Relaxed structures: P63/mmc Na3P(0001) on Pm-3m BaSnO3(110)

5 cells of Na3P(0001) on 4 of BaSnO3(110), with [1-100] along [001]; the film is strained by −2.8% and −4.8% in the plane and +0.6% along its normal. The learned potential PET-MAD placed the film on the substrate, for up to three pairs of terminations. DFT then relaxed up to 6 Å on each side of the interface, with the rest of the substrate held and the rest of the film rigid, and the same atoms of each slab alone.

The interface (28 Ba, 90 Na, 84 O, 30 P and 28 Sn atoms), relaxed in r2SCAN+rVV10:
260
Lattice="-8.2465 0 0 -4.1233 -11.6624 0 0 0 60.48" pbc="T T F"
O -10.307 -7.192 6.883
O -6.184 -7.192 6.883
O -6.184 -1.361 6.883
O -2.061 -1.361 6.883
Ba -8.245 -5.979 7.891
Ba -4.122 -5.979 7.891
Ba -8.245 -0.147 7.891
Ba -4.122 -0.147 7.891
O -8.245 -9.041 8.035
O -4.122 -9.041 8.035
O -8.245 -3.21 8.035
O -4.122 -3.21 8.035
Sn -10.307 -8.688 8.132
Sn -6.183 -8.688 8.132
Sn -6.183 -2.857 8.132
Sn -2.06 -2.857 8.132
O -10.308 -10.358 9.33
O -6.185 -10.358 9.33
O -6.185 -4.527 9.33
O -2.061 -4.527 9.33
O -10.312 -7.433 9.703
O -6.188 -7.433 9.703
O -6.188 -1.601 9.703
O -2.065 -1.601 9.703
O -8.247 -11.645 10.962
O -4.124 -11.645 10.962
Ba -8.249 -8.774 11.013
Ba -4.126 -8.774 11.013
Sn -10.309 -5.837 10.966
O -8.247 -5.814 10.962
Sn -6.185 -5.837 10.966
O -4.124 -5.814 10.962
Ba -8.249 -2.942 11.013
Ba -4.126 -2.942 11.013
Sn -6.185 -0.006 10.966
Sn -2.062 -0.006 10.966
O -10.308 -10.205 12.435
O -6.185 -10.205 12.435
O -10.308 -7.289 12.435
O -6.185 -7.289 12.435
O -6.185 -4.373 12.435
O -2.062 -4.373 12.435
O -6.185 -1.458 12.435
O -2.062 -1.458 12.435
Sn -10.308 -8.747 13.893
O -8.246 -8.747 13.893
Sn -6.185 -8.747 13.893
O -4.123 -8.747 13.893
Ba -8.247 -5.831 13.893
Ba -4.123 -5.831 13.893
O -8.247 -2.916 13.893
Sn -6.185 -2.916 13.893
O -4.123 -2.916 13.893
Sn -2.062 -2.916 13.893
Ba -4.123 0 13.893
Ba 0 0 13.893
O -10.308 -10.205 15.351
O -6.185 -10.205 15.351
O -10.308 -7.289 15.351
O -6.185 -7.289 15.351
O -6.185 -4.373 15.351
O -2.062 -4.373 15.351
O -6.185 -1.458 15.351
O -2.062 -1.458 15.351
Ba -8.246 -8.747 16.808
Ba -4.123 -8.747 16.808
O -8.247 -5.831 16.808
Sn -6.185 -5.831 16.808
O -4.123 -5.831 16.808
Sn -2.062 -5.831 16.808
Ba -8.247 -2.916 16.808
Ba -4.123 -2.916 16.808
Sn -6.185 0 16.808
O -4.123 0 16.808
Sn -2.062 0 16.808
O 0 0 16.808
O -10.308 -10.205 18.266
O -6.185 -10.205 18.266
O -10.308 -7.289 18.266
O -6.185 -7.289 18.266
O -6.185 -4.373 18.266
O -2.062 -4.373 18.266
O -6.185 -1.458 18.266
O -2.062 -1.458 18.266
Sn -10.308 -8.747 19.724
O -8.246 -8.747 19.724
Sn -6.185 -8.747 19.724
O -4.123 -8.747 19.724
Ba -8.247 -5.831 19.724
Ba -4.123 -5.831 19.724
O -8.247 -2.916 19.724
Sn -6.185 -2.916 19.724
O -4.123 -2.916 19.724
Sn -2.062 -2.916 19.724
Ba -4.123 0 19.724
Ba 0 0 19.724
O -10.308 -10.205 21.182
O -6.185 -10.205 21.182
O -10.308 -7.289 21.182
O -6.185 -7.289 21.182
O -6.185 -4.373 21.182
O -2.062 -4.373 21.182
O -6.185 -1.458 21.182
O -2.062 -1.458 21.182
Ba -8.251 -8.777 22.597
Ba -4.119 -8.758 22.609
Sn -6.178 -5.843 22.641
Sn -2.069 -5.839 22.646
Ba -8.248 -2.957 22.625
Ba -4.125 -2.965 22.627
Sn -6.175 -0.017 22.641
Sn -2.069 -0.017 22.638
O -4.122 -5.887 22.67
O -8.249 -5.806 22.67
O -8.243 -0.009 22.687
O -4.125 -0.007 22.668
O -10.245 -7.381 24.025
O -6.253 -7.407 23.988
O -2.09 -1.55 24.024
O -6.166 -1.543 24.055
O -10.277 -10.301 24.226
O -6.202 -10.318 24.223
O -6.13 -4.481 24.189
O -2.122 -4.472 24.202
Sn -6.178 -8.693 25.522
Ba -8.25 -5.872 25.504
Ba -8.216 -0.02 25.482
O -4.118 -8.919 25.564
Sn -10.309 -8.685 25.555
Sn -6.188 -2.863 25.613
Sn -2.071 -2.828 25.603
Ba -4.125 -0.086 25.615
Ba -4.102 -5.881 25.698
O -8.265 -3.187 25.698
O -8.243 -9.074 25.783
O -4.112 -3.103 25.894
O -6.271 -7.201 26.836
O -10.207 -7.246 26.917
O -1.908 -1.248 26.88
O -6.28 -1.305 26.956
Na -8.215 -8.193 27.924
Na -8.252 -2.414 27.853
Na -4.531 -2.476 28.234
Na -1.692 -0.015 28.748
Na -5.327 -7.561 28.811
Na -10.611 -7.2 29.22
Na -6.503 -0.299 29.232
Na -6.774 -4.962 29.7
P -4.011 -5.034 30.136
P -4.023 -9.723 30.181
Na -2.428 -2.78 30.224
P -3.922 -0.409 30.357
P -7.965 -7.344 30.501
P -7.98 -2.607 30.504
Na -6.722 -9.716 30.825
Na -9.631 -9.678 31.283
Na -9.42 -5.148 31.501
Na -5.372 -2.628 31.541
Na -5.217 -7.176 31.719
Na -0.929 -0.41 31.749
Na -3.878 -4.921 33.148
Na -3.852 -9.644 33.178
Na -3.949 -0.343 33.183
Na -8.07 -7.389 33.259
Na -8.007 -2.793 33.271
P -9.377 -9.685 34.716
Na -6.647 -9.684 34.716
Na -10.77 -7.351 34.716
P -5.254 -7.352 34.716
P -9.377 -5.02 34.716
Na -6.647 -5.019 34.716
P -5.254 -2.687 34.716
Na -2.523 -2.687 34.716
Na -6.647 -0.354 34.716
P -1.131 -0.355 34.716
Na -3.903 -9.684 36.184
Na -8.026 -7.351 36.184
Na -3.903 -5.019 36.184
Na -8.026 -2.687 36.184
Na -3.903 -0.354 36.184
Na -9.406 -9.685 37.641
Na -5.282 -7.353 37.641
Na -9.406 -5.021 37.641
Na -5.282 -2.688 37.641
Na -1.159 -0.355 37.641
Na -6.663 -9.684 39.109
P -3.93 -9.683 39.11
Na -10.786 -7.351 39.109
P -8.053 -7.35 39.11
Na -6.663 -5.019 39.109
P -3.93 -5.018 39.11
P -8.053 -2.686 39.11
Na -2.539 -2.687 39.109
Na -6.663 -0.354 39.109
P -3.93 -0.353 39.11
Na -9.407 -9.684 40.578
Na -5.284 -7.352 40.578
Na -9.407 -5.019 40.578
Na -5.284 -2.687 40.578
Na -1.161 -0.354 40.578
Na -3.904 -9.684 42.037
Na -8.028 -7.351 42.037
Na -3.904 -5.019 42.037
Na -8.028 -2.686 42.037
Na -3.904 -0.354 42.037
P -9.377 -9.685 43.506
Na -6.647 -9.684 43.505
Na -10.77 -7.351 43.505
P -5.254 -7.352 43.506
P -9.377 -5.02 43.506
Na -6.647 -5.019 43.505
P -5.254 -2.687 43.506
Na -2.523 -2.687 43.505
Na -6.647 -0.354 43.505
P -1.131 -0.355 43.506
Na -3.903 -9.684 44.974
Na -8.026 -7.351 44.974
Na -3.903 -5.019 44.974
Na -8.026 -2.687 44.974
Na -3.903 -0.354 44.974
Na -9.406 -9.685 46.431
Na -5.282 -7.353 46.431
Na -9.406 -5.021 46.431
Na -5.282 -2.688 46.431
Na -1.159 -0.355 46.431
Na -6.663 -9.684 47.899
P -3.93 -9.683 47.9
Na -10.786 -7.351 47.899
P -8.053 -7.35 47.9
Na -6.663 -5.019 47.899
P -3.93 -5.018 47.9
P -8.053 -2.686 47.9
Na -2.539 -2.687 47.899
Na -6.663 -0.354 47.899
P -3.93 -0.353 47.9
Na -9.398 -9.684 49.355
Na -5.275 -7.352 49.355
Na -9.398 -5.02 49.355
Na -5.275 -2.687 49.355
Na -1.152 -0.355 49.355
Na -3.894 -9.684 50.786
Na -8.018 -7.352 50.786
Na -3.894 -5.019 50.786
Na -8.018 -2.687 50.786
Na -3.894 -0.354 50.786
Na -6.635 -9.685 52.182
Na -10.759 -7.352 52.182
Na -6.635 -5.02 52.182
Na -2.512 -2.687 52.182
Na -6.635 -0.355 52.182
P -9.369 -9.685 52.266
P -5.246 -7.353 52.266
P -9.369 -5.02 52.266
P -5.246 -2.688 52.266
P -1.123 -0.355 52.266
Na -3.905 -9.683 53.73
Na -8.028 -7.35 53.73
Na -3.905 -5.018 53.73
Na -8.028 -2.685 53.73
Na -3.905 -0.353 53.73

The strained slab of P63/mmc Na3P(0001) alone (90 Na and 30 P atoms), relaxed in r2SCAN+rVV10:
120
Lattice="-8.2465 0 0 -4.1233 -11.6624 0 0 0 38.4" pbc="T T F"
Na -8.926 -9.707 6.747
Na -5.473 -7.688 6.803
Na -9.565 -4.721 6.785
Na -4.909 -2.727 6.771
Na -1.382 -0.361 6.9
Na -6.679 -0.358 7.827
Na -10.785 -7.401 7.905
Na -6.662 -5.033 7.994
P -8.032 -7.404 8.214
P -3.9 -5.021 8.21
P -8.076 -2.693 8.246
P -3.958 -0.378 8.228
P -3.978 -9.715 8.265
Na -2.542 -2.673 8.741
Na -6.674 -9.746 8.807
Na -9.609 -9.727 9.66
Na -5.178 -7.238 9.681
Na -9.36 -5.207 9.674
Na -5.468 -2.656 9.674
Na -0.838 -0.384 9.776
Na -3.908 -0.372 11.138
Na -3.92 -9.634 11.197
Na -8.002 -7.417 11.151
Na -3.892 -4.986 11.151
Na -8.048 -2.802 11.183
P -9.374 -9.707 12.643
Na -6.643 -9.707 12.642
Na -10.767 -7.374 12.642
P -5.251 -7.375 12.643
P -9.374 -5.042 12.643
Na -6.643 -5.042 12.642
P -5.251 -2.71 12.643
Na -2.52 -2.709 12.642
Na -6.643 -0.377 12.642
P -1.127 -0.377 12.643
Na -3.899 -9.707 14.111
Na -8.023 -7.374 14.111
Na -3.899 -5.042 14.111
Na -8.023 -2.709 14.111
Na -3.899 -0.377 14.111
Na -9.402 -9.708 15.568
Na -5.279 -7.376 15.568
Na -9.402 -5.043 15.568
Na -5.279 -2.711 15.568
Na -1.156 -0.378 15.568
Na -6.659 -9.706 17.036
P -3.927 -9.705 17.037
Na -10.783 -7.374 17.036
P -8.05 -7.373 17.037
Na -6.659 -5.042 17.036
P -3.927 -5.04 17.037
P -8.05 -2.708 17.037
Na -2.536 -2.709 17.036
Na -6.659 -0.377 17.036
P -3.927 -0.376 17.037
Na -9.404 -9.707 18.505
Na -5.28 -7.374 18.505
Na -9.404 -5.042 18.505
Na -5.28 -2.709 18.505
Na -1.157 -0.377 18.505
Na -3.901 -9.706 19.963
Na -8.024 -7.374 19.963
Na -3.901 -5.041 19.963
Na -8.024 -2.709 19.963
Na -3.901 -0.376 19.963
P -9.374 -9.707 21.432
Na -6.643 -9.707 21.432
Na -10.767 -7.374 21.432
P -5.251 -7.375 21.432
P -9.374 -5.042 21.432
Na -6.643 -5.042 21.432
P -5.251 -2.71 21.432
Na -2.52 -2.709 21.432
Na -6.643 -0.377 21.432
P -1.127 -0.377 21.432
Na -3.899 -9.707 22.901
Na -8.023 -7.374 22.901
Na -3.899 -5.042 22.901
Na -8.023 -2.709 22.901
Na -3.899 -0.377 22.901
Na -9.402 -9.708 24.357
Na -5.279 -7.376 24.357
Na -9.402 -5.043 24.357
Na -5.279 -2.711 24.357
Na -1.156 -0.378 24.357
Na -6.659 -9.706 25.825
P -3.927 -9.705 25.827
Na -10.783 -7.374 25.825
P -8.05 -7.373 25.827
Na -6.659 -5.042 25.825
P -3.927 -5.04 25.827
P -8.05 -2.708 25.827
Na -2.536 -2.709 25.825
Na -6.659 -0.377 25.825
P -3.927 -0.376 25.827
Na -9.395 -9.707 27.281
Na -5.271 -7.375 27.281
Na -9.395 -5.042 27.281
Na -5.271 -2.709 27.281
Na -1.148 -0.377 27.281
Na -3.891 -9.707 28.713
Na -8.014 -7.374 28.713
Na -3.891 -5.042 28.713
Na -8.014 -2.709 28.713
Na -3.891 -0.377 28.713
Na -6.632 -9.707 30.108
Na -10.755 -7.375 30.108
Na -6.632 -5.042 30.108
Na -2.509 -2.71 30.108
Na -6.632 -0.377 30.108
P -9.366 -9.708 30.193
P -5.243 -7.375 30.193
P -9.366 -5.043 30.193
P -5.243 -2.71 30.193
P -1.119 -0.378 30.193
Na -3.901 -9.705 31.657
Na -8.025 -7.373 31.657
Na -3.901 -5.04 31.657
Na -8.025 -2.708 31.657
Na -3.901 -0.375 31.657
